Relaxed crystal structures

V32N3 (P2/m), relaxed in r2SCAN:
{"group": "P2/m", "cell": {"a": 8.626, "b": 2.963, "c": 17.244, "beta": 90.81}, "sites": [["V", "2m", 0.1098, 0, 0.8118], ["V", "2m", 0.1166, 0, 0.3166], ["V", "2m", 0.1283, 0, 0.5645], ["V", "2m", 0.1594, 0, 0.0791], ["V", "2m", 0.3709, 0, 0.445], ["V", "2m", 0.3716, 0, 0.9421], ["V", "2m", 0.3785, 0, 0.6901], ["V", "2m", 0.3924, 0, 0.1951], ["V", "2n", 0.1106, 0.5, 0.9432], ["V", "2n", 0.1165, 0.5, 0.4423], ["V", "2n", 0.12, 0.5, 0.6861], ["V", "2n", 0.1297, 0.5, 0.1938], ["V", "2n", 0.337, 0.5, 0.826], ["V", "2n", 0.3516, 0.5, 0.3298], ["V", "2n", 0.373, 0.5, 0.5609], ["V", "2n", 0.387, 0.5, 0.0639], ["N", "1a", 0, 0, 0], ["N", "2n", 0.4928, 0.5, 0.7481]]}

VN (Fm-3m), no spin, relaxed in r2SCAN:
{"group": "Fm-3m", "cell": {"a": 4.1}, "sites": [["V", "4a", 0, 0, 0], ["N", "4b", 0.5, 0.5, 0.5]]}

V5P3N (P63/mcm), relaxed in r2SCAN:
{"group": "P6_3/mcm", "cell": {"a": 6.843, "c": 5.072}, "sites": [["V", "4d", "1/3", "2/3", 0], ["V", "6g", 0.2301, 0, 0.25], ["P", "6g", 0.5952, 0, 0.25], ["N", "2b", 0, 0, 0]]}

V4Ga2CN (P-3m1), relaxed in r2SCAN:
{"group": "P-3m1", "cell": {"a": 2.904, "c": 12.742}, "sites": [["V", "2d", "1/3", "2/3", 0.0868], ["V", "2d", "1/3", "2/3", 0.4154], ["Ga", "2d", "1/3", "2/3", 0.7489], ["C", "1a", 0, 0, 0], ["N", "1b", 0, 0, 0.5]]}

V8NH2 (C2/m), relaxed in r2SCAN:
{"group": "C2/m", "cell": {"a": 8.531, "b": 6.162, "c": 4.441, "beta": 93.21}, "sites": [["V", "4i", 0.1513, 0, 0.7087], ["V", "4i", 0.3748, 0, 0.237], ["V", "8j", 0.1224, 0.2307, 0.2333], ["N", "2a", 0, 0, 0], ["H", "4i", 0.3816, 0, 0.6419]]}

V8N (C2/m), relaxed in r2SCAN:
{"group": "C2/m", "cell": {"a": 8.798, "b": 5.894, "c": 4.335, "beta": 93.49}, "sites": [["V", "4i", 0.148, 0, 0.7052], ["V", "4i", 0.3727, 0, 0.249], ["V", "8j", 0.1202, 0.2442, 0.2382], ["N", "2a", 0, 0, 0]]}

V8N (P42/mnm), relaxed in r2SCAN:
{"group": "P4_2/mnm", "cell": {"a": 8.679, "c": 2.959}, "sites": [["V", "4f", 0.1569, 0.1569, 0], ["V", "4f", 0.3876, 0.3876, 0], ["V", "8i", 0.1149, 0.6269, 0], ["N", "2a", 0, 0, 0]]}

V4Pt2CN (P-3m1), relaxed in r2SCAN:
{"group": "P-3m1", "cell": {"a": 2.88, "c": 12.966}, "sites": [["V", "2d", "1/3", "2/3", 0.0852], ["V", "2d", "1/3", "2/3", 0.4175], ["Pt", "2d", "1/3", "2/3", 0.7485], ["C", "1a", 0, 0, 0], ["N", "1b", 0, 0, 0.5]]}
